Relaxed structures: Pnnm Zr2Se(010) on P63/mmc Hf(0001)

3 cells of Zr2Se(010) on 16 of Hf(0001), with [001] along [1-100]; the film is strained by +1.6% and +0.5% in the plane and −0.9% along its normal. The learned potential PET-MAD placed the film on the substrate, for up to three pairs of terminations. DFT then relaxed up to 6 Å on each side of the interface, with the rest of the substrate held and the rest of the film rigid, and the same atoms of each slab alone.

The interface (80 Hf, 36 Se and 72 Zr atoms), relaxed in r2SCAN+rVV10:
188
Lattice="0 11.0253 0 -12.7309 0 0 0 0 40.32" pbc="T T F"
Hf -11.143 0.919 6.751
Hf -7.96 0.919 6.751
Hf -4.778 0.919 6.751
Hf -1.595 0.919 6.751
Hf -9.552 3.675 6.751
Hf -6.369 3.675 6.751
Hf -3.186 3.675 6.751
Hf -0.004 3.675 6.751
Hf -11.143 6.431 6.751
Hf -7.96 6.431 6.751
Hf -4.778 6.431 6.751
Hf -1.595 6.431 6.751
Hf -9.552 9.188 6.751
Hf -6.369 9.188 6.751
Hf -3.186 9.188 6.751
Hf -0.004 9.188 6.751
Hf -9.549 1.836 9.172
Hf -6.366 1.836 9.172
Hf -3.183 1.836 9.172
Hf -0.001 1.836 9.172
Hf -11.14 4.593 9.172
Hf -7.957 4.593 9.172
Hf -4.775 4.593 9.172
Hf -1.592 4.593 9.172
Hf -9.549 7.349 9.172
Hf -6.366 7.349 9.172
Hf -3.183 7.349 9.172
Hf -0.001 7.349 9.172
Hf -11.14 10.105 9.172
Hf -7.957 10.105 9.172
Hf -4.775 10.105 9.172
Hf -1.592 10.105 9.172
Hf -11.139 0.919 11.734
Hf -7.957 0.919 11.734
Hf -4.774 0.919 11.734
Hf -1.591 0.919 11.734
Hf -9.548 3.675 11.734
Hf -6.365 3.675 11.734
Hf -3.183 3.675 11.734
Hf 0 3.675 11.734
Hf -11.139 6.431 11.734
Hf -7.957 6.431 11.734
Hf -4.774 6.431 11.734
Hf -1.591 6.431 11.734
Hf -9.548 9.188 11.734
Hf -6.365 9.188 11.734
Hf -3.183 9.188 11.734
Hf 0 9.188 11.734
Hf -1.673 4.633 14.129
Hf -0.043 1.748 14.205
Hf -11.066 4.616 14.151
Hf -12.707 7.279 14.172
Hf -11.077 10.128 14.165
Hf -9.575 1.824 14.264
Hf -3.164 1.839 14.277
Hf -6.308 1.886 14.33
Hf -4.811 4.646 14.307
Hf -9.535 7.368 14.265
Hf -3.222 7.405 14.283
Hf -7.885 10.136 14.298
Hf -1.65 10.13 14.271
Hf -7.921 4.557 14.354
Hf -6.36 7.425 14.356
Hf -4.735 10.133 14.367
Hf -0.014 3.775 16.336
Hf -12.62 9.097 16.444
Hf -1.65 6.393 16.538
Hf -3.125 3.713 16.627
Hf -9.595 9.346 16.649
Hf -9.69 3.597 16.694
Hf -11.066 6.351 16.69
Hf -11.335 0.905 16.77
Hf -7.94 1.009 16.768
Hf -7.974 6.426 16.783
Hf -4.808 6.434 16.797
Hf -6.216 3.661 16.918
Hf -3.045 9.109 16.878
Hf -1.672 0.946 16.966
Hf -4.703 0.99 16.952
Hf -6.185 9.347 16.952
Se -8.073 3.017 18.836
Se -8.069 10.132 18.849
Zr -0.073 2.992 18.965
Zr -0.172 6.737 19.017
Zr -0.124 10.203 19.005
Se -8.142 6.641 19.336
Zr -9.913 1.075 19.435
Zr -3.639 2.899 19.438
Zr -10.075 4.843 19.512
Zr -10.143 8.385 19.481
Zr -3.66 6.606 19.553
Zr -3.69 10.428 19.559
Zr -6.34 1.087 19.808
Zr -6.322 4.842 20.044
Zr -6.3 8.402 20.102
Se -1.658 1.127 20.183
Se -1.674 4.787 20.252
Se -1.775 8.505 20.27
Se -11.205 2.909 21.089
Se -11.223 10.327 21.113
Se -11.336 6.614 21.182
Zr -8.464 2.936 21.675
Zr -8.467 10.299 21.677
Se -5.676 2.922 21.93
Zr -8.541 6.622 21.94
Se -5.658 10.332 21.962
Zr -3.64 1.139 22.148
Se -5.639 6.601 22.107
Zr -0.995 2.938 22.244
Zr -3.655 4.742 22.156
Zr -3.675 8.479 22.19
Zr -1.079 6.63 22.296
Zr -1.02 10.338 22.26
Zr -10.764 1.109 23.091
Zr -10.805 4.759 23.091
Zr -10.808 8.483 23.093
Zr -6.921 1.114 23.721
Zr -6.907 4.757 23.759
Zr -6.896 8.484 23.75
Zr -4.045 2.936 24.645
Zr -4.045 6.611 24.645
Zr -4.045 10.286 24.645
Zr -1.432 1.127 24.677
Se -12.104 2.953 24.688
Zr -1.432 4.802 24.677
Se -12.104 6.628 24.688
Zr -1.432 8.477 24.677
Se -12.104 10.303 24.688
Zr -9.259 2.928 25.149
Zr -9.259 6.603 25.149
Zr -9.259 10.278 25.149
Se -6.523 2.954 25.799
Se -6.523 6.629 25.799
Se -6.523 10.304 25.799
Zr -11.387 1.098 26.615
Zr -11.387 4.773 26.615
Zr -11.387 8.448 26.615
Se -3.472 1.095 26.683
Se -3.472 4.77 26.683
Se -3.472 8.445 26.683
Zr -1.483 2.944 27.288
Zr -1.483 6.619 27.288
Zr -1.483 10.294 27.288
Zr -7.849 1.108 27.406
Zr -7.849 4.784 27.406
Zr -7.849 8.459 27.406
Se -9.839 2.937 28.009
Se -9.839 6.612 28.009
Se -9.839 10.287 28.009
Zr -5.015 2.927 28.078
Zr -5.015 6.602 28.078
Zr -5.015 10.277 28.078
Se -0.168 1.103 28.857
Se -0.168 4.778 28.857
Se -0.168 8.453 28.857
Zr -2.908 1.096 29.534
Zr -2.908 4.771 29.534
Zr -2.908 8.446 29.534
Se -5.789 1.095 29.951
Zr -7.834 2.935 30.05
Se -5.789 4.771 29.951
Zr -7.834 6.61 30.05
Se -5.789 8.446 29.951
Zr -7.834 10.285 30.05
Zr -10.449 1.099 30.073
Zr -10.449 4.774 30.073
Zr -10.449 8.449 30.073
Zr -0.586 2.937 30.883
Zr -0.586 6.612 30.883
Zr -0.586 10.288 30.883
Zr -4.462 2.929 31.564
Zr -4.462 6.604 31.564
Zr -4.462 10.279 31.564
Zr -7.314 1.096 32.419
Zr -7.314 4.771 32.419
Zr -7.314 8.446 32.419
Zr -9.952 2.936 32.463
Zr -9.952 6.611 32.463
Zr -9.952 10.286 32.463
Se -12.053 1.1 32.554
Se -12.053 4.775 32.554
Se -12.053 8.45 32.554
Zr -2.241 1.099 32.737
Zr -2.241 4.774 32.737
Zr -2.241 8.449 32.737
Se -4.836 1.095 33.576
Se -4.836 4.77 33.576
Se -4.836 8.445 33.576

The strained slab of Pnnm Zr2Se(010) alone (36 Se and 72 Zr atoms), relaxed in r2SCAN+rVV10:
108
Lattice="0 11.0253 0 -12.7309 0 0 0 0 28" pbc="T T F"
Se -8.119 2.979 6.63
Se -8.119 6.654 6.63
Se -8.119 10.329 6.63
Zr -12.702 2.983 6.798
Zr -12.702 6.657 6.798
Zr -12.702 10.332 6.798
Zr -10.081 1.142 7.275
Zr -10.081 4.817 7.275
Zr -10.081 8.492 7.275
Zr -3.899 2.98 7.611
Zr -3.899 6.655 7.611
Zr -3.899 10.33 7.611
Se -1.749 1.145 7.849
Se -1.749 4.82 7.849
Se -1.749 8.495 7.849
Zr -6.481 1.141 7.961
Zr -6.481 4.816 7.961
Zr -6.481 8.491 7.961
Se -11.242 2.979 8.932
Se -11.242 6.655 8.932
Se -11.242 10.33 8.932
Zr -8.494 2.979 9.501
Zr -8.494 6.654 9.501
Zr -8.494 10.329 9.501
Se -5.66 2.978 9.866
Se -5.66 6.653 9.866
Se -5.66 10.328 9.866
Zr -3.642 1.14 9.984
Zr -1.015 2.986 9.994
Zr -3.642 4.815 9.985
Zr -1.015 6.662 9.994
Zr -3.642 8.49 9.984
Zr -1.015 10.337 9.994
Zr -10.784 1.141 10.895
Zr -10.784 4.816 10.895
Zr -10.784 8.492 10.895
Zr -6.925 1.141 11.562
Zr -6.925 4.816 11.562
Zr -6.925 8.492 11.562
Zr -4.04 2.969 12.428
Zr -4.04 6.644 12.428
Zr -4.04 10.319 12.428
Zr -1.427 1.16 12.461
Se -12.099 2.986 12.471
Zr -1.427 4.835 12.461
Se -12.099 6.661 12.471
Zr -1.427 8.51 12.461
Se -12.099 10.336 12.471
Zr -9.254 2.961 12.933
Zr -9.254 6.636 12.933
Zr -9.254 10.311 12.933
Se -6.518 2.987 13.583
Se -6.518 6.662 13.583
Se -6.518 10.337 13.583
Zr -11.382 1.131 14.398
Zr -11.382 4.806 14.398
Zr -11.382 8.481 14.398
Se -3.467 1.128 14.467
Se -3.467 4.803 14.467
Se -3.467 8.478 14.467
Zr -1.478 2.977 15.072
Zr -1.478 6.652 15.072
Zr -1.478 10.328 15.072
Zr -7.844 1.141 15.189
Zr -7.844 4.817 15.189
Zr -7.844 8.492 15.189
Se -9.834 2.97 15.793
Se -9.834 6.645 15.793
Se -9.834 10.32 15.793
Zr -5.01 2.96 15.861
Zr -5.01 6.635 15.861
Zr -5.01 10.31 15.861
Se -0.163 1.136 16.64
Se -0.163 4.811 16.64
Se -0.163 8.486 16.64
Zr -2.903 1.129 17.318
Zr -2.903 4.804 17.318
Zr -2.903 8.479 17.318
Se -5.784 1.129 17.734
Se -5.784 4.804 17.734
Se -5.784 8.479 17.734
Zr -7.829 2.968 17.834
Zr -7.829 6.643 17.834
Zr -7.829 10.318 17.834
Zr -10.444 1.132 17.857
Zr -10.444 4.807 17.857
Zr -10.444 8.482 17.857
Zr -0.581 2.971 18.667
Zr -0.581 6.646 18.667
Zr -0.581 10.321 18.667
Zr -4.457 2.962 19.347
Zr -4.457 6.637 19.347
Zr -4.457 10.312 19.347
Zr -7.309 1.129 20.203
Zr -9.947 2.969 20.247
Zr -7.309 4.804 20.203
Zr -9.947 6.644 20.247
Zr -7.309 8.479 20.203
Zr -9.947 10.319 20.247
Se -12.048 1.133 20.338
Se -12.048 4.808 20.338
Se -12.048 8.483 20.338
Zr -2.236 1.132 20.521
Zr -2.236 4.807 20.521
Zr -2.236 8.482 20.521
Se -4.831 1.128 21.36
Se -4.831 4.803 21.36
Se -4.831 8.478 21.36

The interface (80 Hf, 36 Se and 72 Zr atoms), relaxed in r2SCAN+rVV10:
188
Lattice="0 11.0253 0 -12.7309 0 0 0 0 40.32" pbc="T T F"
Hf -11.143 0.919 6.926
Hf -7.96 0.919 6.926
Hf -4.778 0.919 6.926
Hf -1.595 0.919 6.926
Hf -9.552 3.675 6.926
Hf -6.369 3.675 6.926
Hf -3.186 3.675 6.926
Hf -0.004 3.675 6.926
Hf -11.143 6.431 6.926
Hf -7.96 6.431 6.926
Hf -4.778 6.431 6.926
Hf -1.595 6.431 6.926
Hf -9.552 9.188 6.926
Hf -6.369 9.188 6.926
Hf -3.186 9.188 6.926
Hf -0.004 9.188 6.926
Hf -9.549 1.836 9.347
Hf -6.366 1.836 9.347
Hf -3.183 1.836 9.347
Hf -0.001 1.836 9.347
Hf -11.14 4.593 9.347
Hf -7.957 4.593 9.347
Hf -4.775 4.593 9.347
Hf -1.592 4.593 9.347
Hf -9.549 7.349 9.347
Hf -6.366 7.349 9.347
Hf -3.183 7.349 9.347
Hf -0.001 7.349 9.347
Hf -11.14 10.105 9.347
Hf -7.957 10.105 9.347
Hf -4.775 10.105 9.347
Hf -1.592 10.105 9.347
Hf -11.139 0.919 11.909
Hf -7.957 0.919 11.909
Hf -4.774 0.919 11.909
Hf -1.591 0.919 11.909
Hf -9.548 3.675 11.909
Hf -6.365 3.675 11.909
Hf -3.183 3.675 11.909
Hf 0 3.675 11.909
Hf -11.139 6.431 11.909
Hf -7.957 6.431 11.909
Hf -4.774 6.431 11.909
Hf -1.591 6.431 11.909
Hf -9.548 9.188 11.909
Hf -6.365 9.188 11.909
Hf -3.183 9.188 11.909
Hf 0 9.188 11.909
Hf -6.319 1.829 14.322
Hf -3.073 1.907 14.346
Hf -8.021 10.017 14.307
Hf -9.695 1.921 14.365
Hf -8.008 4.504 14.393
Hf -1.595 4.642 14.425
Hf -6.316 7.338 14.421
Hf -4.77 10.058 14.399
Hf -0.002 1.863 14.464
Hf -4.796 4.604 14.514
Hf -11.122 4.691 14.538
Hf -12.71 7.328 14.524
Hf -9.635 7.401 14.468
Hf -3.182 7.365 14.485
Hf -1.633 10.14 14.472
Hf -11.149 10.18 14.501
Hf -8.112 0.901 16.463
Hf -4.564 0.958 16.617
Hf -7.955 6.423 16.721
Hf -6.524 3.505 16.811
Hf -6.528 9.345 16.768
Hf -3.142 3.603 16.914
Hf -0.05 3.872 16.941
Hf -0.029 9.124 16.905
Hf -1.53 0.907 17.037
Hf -9.591 3.586 17.027
Hf -4.814 6.417 17.028
Hf -1.688 6.407 17.013
Hf -9.522 9.285 16.971
Hf -3.161 9.284 16.987
Hf -11.186 0.937 17.059
Hf -10.9 6.426 17.18
Se -5.218 8.389 18.826
Se -5.65 0.937 18.914
Se -5.233 4.498 18.879
Zr -8.27 0.896 19.196
Zr -8.041 4.878 19.403
Zr -8.031 8.034 19.398
Se -10.89 8.344 19.417
Se -10.909 4.567 19.51
Zr -0.322 2.654 19.637
Zr -0.185 6.475 19.637
Zr -0.351 10.222 19.646
Zr -3.037 0.944 19.709
Se -10.95 0.922 19.816
Zr -2.719 4.731 19.773
Zr -2.747 8.176 19.85
Zr -5.621 6.454 20.749
Zr -5.835 2.795 20.842
Zr -5.809 10.092 20.827
Zr -9.629 2.813 21.354
Zr -9.826 6.452 21.368
Zr -9.639 10.072 21.352
Zr -12.569 0.941 22.232
Zr -2.418 2.769 22.203
Zr -12.584 4.613 22.157
Zr -2.418 6.445 22.24
Zr -12.601 8.289 22.166
Zr -2.425 10.146 22.219
Se -4.473 0.94 22.34
Se -4.425 4.607 22.392
Se -4.416 8.291 22.392
Zr -7.356 4.653 22.74
Zr -7.355 8.249 22.739
Zr -7.364 0.928 22.762
Se -10.105 0.932 23.352
Se -10.117 4.599 23.377
Se -10.12 8.294 23.376
Zr -5.26 2.776 24.198
Zr -5.26 6.451 24.198
Zr -5.26 10.126 24.198
Se -0.439 2.782 24.262
Se -0.439 6.457 24.262
Se -0.439 10.132 24.262
Zr -2.429 0.933 24.863
Zr -2.429 4.608 24.863
Zr -2.429 8.284 24.863
Zr -8.799 2.769 24.994
Zr -8.799 6.444 24.994
Zr -8.799 10.119 24.994
Se -6.804 0.941 25.591
Se -6.804 4.617 25.591
Se -6.804 8.292 25.591
Zr -11.628 0.945 25.652
Zr -11.628 4.62 25.652
Zr -11.628 8.295 25.652
Se -3.752 2.763 26.475
Se -3.752 6.438 26.475
Se -3.752 10.113 26.475
Zr -1.012 2.785 27.122
Zr -1.012 6.46 27.122
Zr -1.012 10.135 27.122
Zr -8.843 0.912 27.598
Se -10.902 2.766 27.578
Zr -6.232 2.774 27.633
Zr -8.843 4.587 27.598
Se -10.902 6.441 27.578
Zr -6.232 6.449 27.633
Zr -8.843 8.262 27.598
Se -10.902 10.116 27.578
Zr -6.232 10.124 27.633
Zr -3.3 0.911 28.478
Zr -3.3 4.586 28.478
Zr -3.3 8.261 28.478
Zr -12.239 0.931 29.154
Zr -12.239 4.607 29.154
Zr -12.239 8.282 29.154
Zr -6.624 0.924 30.042
Zr -6.624 4.599 30.042
Zr -6.624 8.274 30.042
Zr -9.256 2.756 30.072
Zr -9.256 6.431 30.072
Zr -9.256 10.106 30.072
Se -4.595 2.759 30.189
Se -4.595 6.434 30.189
Se -4.595 10.109 30.189
Zr -1.756 2.759 30.535
Zr -1.756 6.434 30.535
Zr -1.756 10.11 30.535
Se -11.747 2.768 31.109
Se -11.747 6.443 31.109
Se -11.747 10.119 31.109
Zr -3.78 0.919 32.079
Zr -3.78 4.594 32.079
Zr -3.78 8.269 32.079
Se -8.52 0.923 32.222
Se -8.52 4.598 32.222
Se -8.52 8.273 32.222
Zr -6.439 2.756 32.362
Zr -6.439 6.431 32.362
Zr -6.439 10.106 32.362
Zr -0.239 0.929 32.714
Zr -0.239 4.604 32.714
Zr -0.239 8.279 32.714
Zr -10.323 2.76 33.255
Zr -10.323 6.435 33.255
Zr -10.323 10.11 33.255
Se -2.177 2.762 33.419
Se -2.177 6.437 33.419
Se -2.177 10.113 33.419

The strained slab of Pnnm Zr2Se(010) alone (36 Se and 72 Zr atoms), relaxed in r2SCAN+rVV10:
108
Lattice="0 11.0253 0 -12.7309 0 0 0 0 28" pbc="T T F"
Se -5.491 0.955 6.64
Se -5.493 4.631 6.616
Se -5.493 8.302 6.616
Zr -8.046 0.955 7.528
Zr -8.061 4.732 7.469
Zr -8.06 8.198 7.469
Se -10.94 0.953 7.626
Se -10.955 4.626 7.603
Se -10.955 8.304 7.603
Zr -0.361 2.788 7.729
Zr -0.372 6.467 7.727
Zr -0.36 10.146 7.729
Zr -2.987 0.954 7.775
Zr -2.988 4.621 7.779
Zr -2.988 8.314 7.778
Zr -5.844 2.803 8.636
Zr -5.797 6.466 8.632
Zr -5.845 10.13 8.636
Zr -9.73 2.8 9.311
Zr -9.789 6.464 9.327
Zr -9.73 10.128 9.31
Zr -12.627 0.955 10.143
Zr -12.632 4.629 10.139
Zr -12.632 8.306 10.14
Zr -2.505 2.786 10.16
Zr -2.501 6.465 10.156
Zr -2.505 10.145 10.16
Se -4.558 0.954 10.257
Se -4.544 4.625 10.27
Se -4.545 8.308 10.269
Zr -7.419 0.954 10.672
Zr -7.418 4.641 10.672
Zr -7.417 8.291 10.672
Se -10.159 0.951 11.323
Se -10.161 4.621 11.338
Se -10.161 8.306 11.338
Zr -5.302 2.792 12.142
Zr -5.302 6.467 12.142
Zr -5.302 10.143 12.142
Se -0.482 2.799 12.205
Se -0.482 6.474 12.205
Se -0.482 10.149 12.205
Zr -2.472 0.95 12.807
Zr -2.472 4.625 12.807
Zr -2.472 8.3 12.807
Zr -8.842 2.786 12.937
Zr -8.842 6.461 12.937
Zr -8.842 10.136 12.937
Se -6.847 0.958 13.535
Se -6.847 4.633 13.535
Se -6.847 8.308 13.535
Zr -11.67 0.961 13.596
Zr -11.67 4.636 13.596
Zr -11.67 8.311 13.596
Se -3.795 2.78 14.418
Se -3.795 6.455 14.418
Se -3.795 10.13 14.418
Zr -1.055 2.802 15.066
Zr -1.055 6.477 15.066
Zr -1.055 10.152 15.066
Zr -8.885 0.929 15.542
Se -10.945 2.783 15.522
Zr -8.885 4.604 15.542
Se -10.945 6.458 15.522
Zr -8.885 8.279 15.542
Se -10.945 10.133 15.522
Zr -6.274 2.79 15.577
Zr -6.274 6.465 15.577
Zr -6.274 10.141 15.577
Zr -3.342 0.927 16.422
Zr -3.342 4.603 16.422
Zr -3.342 8.278 16.422
Zr -12.281 0.948 17.097
Zr -12.281 4.623 17.097
Zr -12.281 8.298 17.097
Zr -6.667 0.941 17.986
Zr -9.299 2.772 18.015
Zr -6.667 4.616 17.986
Zr -9.299 6.447 18.015
Zr -6.667 8.291 17.986
Zr -9.299 10.123 18.015
Se -4.638 2.776 18.133
Se -4.638 6.451 18.133
Se -4.638 10.126 18.133
Zr -1.798 2.776 18.479
Zr -1.798 6.451 18.479
Zr -1.798 10.126 18.479
Se -11.79 2.785 19.053
Se -11.79 6.46 19.053
Se -11.79 10.135 19.053
Zr -3.823 0.936 20.023
Zr -3.823 4.611 20.023
Zr -3.823 8.286 20.023
Se -8.562 0.939 20.166
Se -8.562 4.614 20.166
Se -8.562 8.29 20.166
Zr -6.481 2.773 20.305
Zr -6.481 6.448 20.305
Zr -6.481 10.123 20.305
Zr -0.281 0.945 20.658
Zr -0.281 4.62 20.658
Zr -0.281 8.295 20.658
Zr -10.365 2.777 21.199
Zr -10.365 6.452 21.199
Zr -10.365 10.127 21.199
Se -2.219 2.779 21.362
Se -2.219 6.454 21.362
Se -2.219 10.129 21.362

The interface (80 Hf, 36 Se and 72 Zr atoms), relaxed in r2SCAN+rVV10:
188
Lattice="0 11.0253 0 -12.7309 0 0 0 0 43.2" pbc="T T F"
Hf -11.143 0.919 7.564
Hf -7.96 0.919 7.564
Hf -4.778 0.919 7.564
Hf -1.595 0.919 7.564
Hf -9.552 3.675 7.564
Hf -6.369 3.675 7.564
Hf -3.186 3.675 7.564
Hf -0.004 3.675 7.564
Hf -11.143 6.431 7.564
Hf -7.96 6.431 7.564
Hf -4.778 6.431 7.564
Hf -1.595 6.431 7.564
Hf -9.552 9.188 7.564
Hf -6.369 9.188 7.564
Hf -3.186 9.188 7.564
Hf -0.004 9.188 7.564
Hf -9.549 1.836 9.985
Hf -6.366 1.836 9.985
Hf -3.183 1.836 9.985
Hf -0.001 1.836 9.985
Hf -11.14 4.593 9.985
Hf -7.957 4.593 9.985
Hf -4.775 4.593 9.985
Hf -1.592 4.593 9.985
Hf -9.549 7.349 9.985
Hf -6.366 7.349 9.985
Hf -3.183 7.349 9.985
Hf -0.001 7.349 9.985
Hf -11.14 10.105 9.985
Hf -7.957 10.105 9.985
Hf -4.775 10.105 9.985
Hf -1.592 10.105 9.985
Hf -11.139 0.919 12.547
Hf -7.957 0.919 12.547
Hf -4.774 0.919 12.547
Hf -1.591 0.919 12.547
Hf -9.548 3.675 12.547
Hf -6.365 3.675 12.547
Hf -3.183 3.675 12.547
Hf 0 3.675 12.547
Hf -11.139 6.431 12.547
Hf -7.957 6.431 12.547
Hf -4.774 6.431 12.547
Hf -1.591 6.431 12.547
Hf -9.548 9.188 12.547
Hf -6.365 9.188 12.547
Hf -3.183 9.188 12.547
Hf 0 9.188 12.547
Hf -4.651 4.584 14.848
Hf -6.38 7.29 14.942
Hf -4.777 10.041 14.906
Hf -6.399 1.755 14.95
Hf -2.993 7.305 14.989
Hf -8.049 10.088 15.003
Hf -3.066 1.843 15.055
Hf -9.641 1.907 15.12
Hf -8.035 4.556 15.054
Hf -9.655 7.44 15.079
Hf -1.492 10.226 15.12
Hf -1.42 4.714 15.226
Hf -11.178 10.245 15.226
Hf -12.718 1.983 15.406
Hf -11.086 4.713 15.361
Hf -12.693 7.483 15.384
Hf -4.719 0.806 17.238
Hf -6.09 3.703 17.153
Hf -4.655 6.446 17.208
Hf -3.148 9.177 17.207
Hf -6.41 9.134 17.287
Hf -8.014 0.88 17.37
Hf -3.179 3.803 17.374
Hf -8.128 6.511 17.365
Hf -9.629 9.241 17.593
Hf -1.671 0.916 17.746
Hf -9.469 3.671 17.742
Hf -1.646 6.549 17.807
Hf -11.032 0.988 17.914
Hf -12.639 3.83 17.937
Hf -0.017 9.325 17.868
Hf -11.094 6.569 18.049
Se -6.327 7.105 19.225
Se -6.327 11.005 19.267
Se -6.917 3.383 19.486
Se -1.938 2.966 19.603
Zr -4.388 8.996 19.74
Zr -4.583 5.039 19.899
Zr -4.473 1.973 19.962
Zr -8.077 9.001 20.194
Zr -8.511 1.427 20.271
Zr -8.252 5.502 20.298
Se -3.254 7.023 21.148
Zr -11.049 8.918 21.097
Se -3.297 10.913 21.221
Zr -11.184 5.309 21.57
Zr -11.275 1.627 21.808
Zr -6.087 7.111 21.921
Zr -6.178 3.438 22.037
Zr -1.128 3.562 22.044
Zr -0.755 7.257 22.037
Zr -6.102 10.879 21.968
Se -9.175 3.47 22.105
Zr -0.799 10.589 22.089
Se -9.12 7.212 22.158
Se -9.167 10.719 22.171
Zr -3.787 1.69 23.137
Zr -3.779 5.231 23.107
Zr -3.803 8.955 23.088
Zr -7.932 1.615 23.77
Zr -7.892 5.316 23.757
Zr -7.762 8.978 23.788
Zr -0.469 1.592 24.453
Zr -10.686 3.469 24.484
Zr -0.468 5.339 24.489
Zr -10.691 7.14 24.462
Zr -10.698 10.783 24.489
Zr -0.505 8.948 24.57
Se -2.457 3.466 24.719
Se -2.534 7.124 24.717
Se -2.521 10.798 24.72
Zr -5.456 3.449 25.083
Zr -5.456 7.124 25.083
Zr -5.456 10.8 25.083
Se -8.194 3.471 25.731
Se -8.194 7.146 25.731
Se -8.194 10.821 25.731
Se -11.249 1.61 26.614
Zr -3.339 1.616 26.55
Se -11.249 5.285 26.614
Zr -3.339 5.292 26.55
Se -11.249 8.96 26.614
Zr -3.339 8.967 26.55
Zr -0.508 3.459 27.216
Zr -0.508 7.134 27.216
Zr -0.508 10.809 27.216
Zr -6.879 1.623 27.346
Zr -6.879 5.298 27.346
Zr -6.879 8.973 27.346
Se -4.884 3.451 27.944
Se -4.884 7.126 27.944
Se -4.884 10.801 27.944
Zr -9.707 3.447 28.004
Zr -9.707 7.123 28.004
Zr -9.707 10.798 28.004
Se -1.832 1.629 28.827
Se -1.832 5.304 28.827
Se -1.832 8.979 28.827
Zr -11.823 1.607 29.474
Zr -11.823 5.282 29.474
Zr -11.823 8.957 29.474
Se -8.975 1.612 29.922
Se -8.975 5.287 29.922
Se -8.975 8.962 29.922
Zr -4.317 1.618 29.979
Zr -6.916 3.454 29.975
Zr -4.317 5.293 29.979
Zr -6.916 7.129 29.975
Zr -4.317 8.969 29.979
Zr -6.916 10.804 29.975
Zr -1.401 3.46 30.798
Zr -1.401 7.135 30.798
Zr -1.401 10.81 30.798
Zr -10.286 3.45 31.59
Zr -10.286 7.126 31.59
Zr -10.286 10.801 31.59
Zr -7.388 1.613 32.329
Zr -7.388 5.288 32.329
Zr -7.388 8.963 32.329
Se -2.768 1.619 32.422
Zr -4.859 3.456 32.426
Se -2.768 5.294 32.422
Zr -4.859 7.131 32.426
Se -2.768 8.969 32.422
Zr -4.859 10.806 32.426
Zr -12.591 1.617 32.782
Zr -12.591 5.292 32.782
Zr -12.591 8.967 32.782
Se -9.773 1.614 33.675
Se -9.773 5.289 33.675
Se -9.773 8.964 33.675
Zr -1.849 3.455 34.212
Zr -1.849 7.13 34.212
Zr -1.849 10.805 34.212
Zr -11.437 3.45 34.807
Zr -11.437 7.126 34.807
Zr -11.437 10.801 34.807
Se -0.5 1.615 35.676
Se -0.5 5.29 35.676
Se -0.5 8.965 35.676

The strained slab of Pnnm Zr2Se(010) alone (36 Se and 72 Zr atoms), relaxed in r2SCAN+rVV10:
108
Lattice="0 11.0253 0 -12.7309 0 0 0 0 30.24" pbc="T T F"
Se -6.783 3.567 6.73
Se -6.783 7.243 6.73
Se -6.785 10.918 6.73
Zr -4.96 1.728 7.563
Zr -4.96 5.404 7.563
Zr -4.96 9.081 7.563
Zr -8.152 1.732 8.182
Zr -8.15 5.406 8.182
Zr -8.151 9.081 8.182
Se -3.282 3.566 8.717
Se -3.283 7.241 8.717
Se -3.282 10.916 8.718
Zr -6.107 3.568 9.589
Zr -6.107 7.244 9.589
Zr -6.108 10.919 9.589
Zr -11.058 1.731 9.9
Zr -11.056 5.405 9.897
Zr -11.058 9.078 9.899
Se -8.977 3.569 10.02
Se -8.977 7.244 10.02
Se -8.978 10.919 10.019
Zr -0.898 3.569 10.089
Zr -0.898 7.239 10.089
Zr -0.898 10.916 10.089
Zr -3.784 1.727 10.805
Zr -3.785 5.403 10.805
Zr -3.784 9.078 10.805
Zr -7.652 1.734 11.607
Zr -7.651 5.409 11.607
Zr -7.652 9.085 11.607
Zr -0.449 1.729 12.432
Zr -10.56 3.565 12.397
Zr -0.449 5.404 12.434
Zr -10.56 7.239 12.397
Zr -0.449 9.078 12.432
Zr -10.561 10.915 12.397
Se -2.5 3.565 12.48
Se -2.5 7.24 12.48
Se -2.5 10.915 12.481
Zr -5.335 3.559 12.926
Zr -5.335 7.235 12.926
Zr -5.335 10.91 12.926
Se -8.072 3.581 13.574
Se -8.072 7.256 13.574
Se -8.072 10.931 13.574
Zr -3.217 1.727 14.393
Zr -3.217 5.402 14.393
Zr -3.217 9.077 14.393
Se -11.127 1.72 14.457
Se -11.127 5.395 14.457
Se -11.127 9.07 14.457
Zr -0.387 3.569 15.058
Zr -0.387 7.244 15.058
Zr -0.387 10.919 15.058
Zr -6.757 1.733 15.189
Zr -6.757 5.408 15.189
Zr -6.757 9.083 15.189
Zr -9.585 3.558 15.847
Se -4.762 3.561 15.786
Zr -9.585 7.233 15.847
Se -4.762 7.236 15.786
Zr -9.585 10.908 15.847
Se -4.762 10.911 15.786
Se -1.71 1.739 16.67
Se -1.71 5.414 16.67
Se -1.71 9.089 16.67
Zr -11.701 1.717 17.317
Zr -11.701 5.392 17.317
Zr -11.701 9.067 17.317
Se -8.854 1.722 17.765
Zr -4.195 1.728 17.822
Zr -6.794 3.564 17.818
Se -8.854 5.397 17.765
Zr -4.195 5.404 17.822
Zr -6.794 7.239 17.818
Se -8.854 9.072 17.765
Zr -4.195 9.079 17.822
Zr -6.794 10.914 17.818
Zr -1.279 3.57 18.64
Zr -1.279 7.245 18.64
Zr -1.279 10.92 18.64
Zr -10.164 3.561 19.433
Zr -10.164 7.236 19.433
Zr -10.164 10.911 19.433
Zr -7.266 1.723 20.172
Zr -7.266 5.398 20.172
Zr -7.266 9.073 20.172
Se -2.646 1.729 20.264
Zr -4.737 3.566 20.268
Se -2.646 5.404 20.264
Zr -4.737 7.241 20.268
Se -2.646 9.079 20.264
Zr -4.737 10.916 20.268
Zr -12.47 1.727 20.625
Zr -12.47 5.402 20.625
Zr -12.47 9.078 20.625
Se -9.651 1.724 21.518
Se -9.651 5.399 21.518
Se -9.651 9.075 21.518
Zr -1.728 3.565 22.055
Zr -1.728 7.24 22.055
Zr -1.728 10.915 22.055
Zr -11.315 3.561 22.649
Zr -11.315 7.236 22.649
Zr -11.315 10.911 22.649
Se -0.379 1.725 23.519
Se -0.379 5.4 23.519
Se -0.379 9.075 23.519
